Relaxed point defects in Hf2Al (P63/mmc)

Each is one defect in a periodic cell, named by the atoms that it adds and removes. Nearby atoms may have rearranged, and its site needn't be the most stable one. Unless it was free, the lattice is the bulk crystal's, which may come from another functional.

One Hf vacancy (Al16Hf31), relaxed in r2SCAN:
47
Lattice="4.8178 8.3447 0 4.8178 -8.3447 0 0 0 -11.7753" pbc="T T T"
Hf 4.818 -5.651 -10.423
Hf 2.333 -1.347 -10.423
Hf 7.302 -1.347 -10.423
Al 4.818 -2.782 -10.339
Al 2.454 1.417 -10.237
Al 7.182 1.417 -10.237
Hf 4.818 2.782 -10.246
Al 4.818 5.511 -10.237
Hf 2.46 -4.143 -8.848
Hf 7.176 -4.143 -8.848
Hf 4.818 -0.058 -8.848
Hf 0 0 -8.839
Al 4.818 -5.574 -7.399
Al 2.4 -1.386 -7.399
Al 7.236 -1.386 -7.399
Hf 2.412 1.393 -7.351
Hf 7.223 1.393 -7.351
Hf 4.818 5.559 -7.351
Hf 4.818 -2.782 -7.34
Al 4.818 2.782 -7.35
Hf 2.409 -4.172 -5.888
Hf 0 0 -5.888
Hf 4.818 0 -5.888
Hf 2.409 4.172 -5.888
Hf 4.818 -5.559 -4.424
Al 4.818 -2.782 -4.426
Hf 2.412 -1.393 -4.424
Hf 7.223 -1.393 -4.424
Al 2.4 1.386 -4.376
Al 7.236 1.386 -4.376
Hf 4.818 2.782 -4.435
Al 4.818 5.574 -4.376
Hf 0 0 -2.937
Hf 4.818 0.058 -2.927
Hf 2.46 4.143 -2.927
Hf 7.176 4.143 -2.927
Al 4.818 -5.511 -1.538
Hf 4.818 -2.782 -1.53
Al 2.454 -1.417 -1.538
Al 7.182 -1.417 -1.538
Hf 2.333 1.347 -1.352
Hf 7.302 1.347 -1.352
Al 4.818 2.782 -1.437
Hf 4.818 5.651 -1.352
Hf 2.409 -4.172 0
Hf 4.818 0 0
Hf 2.409 4.172 0
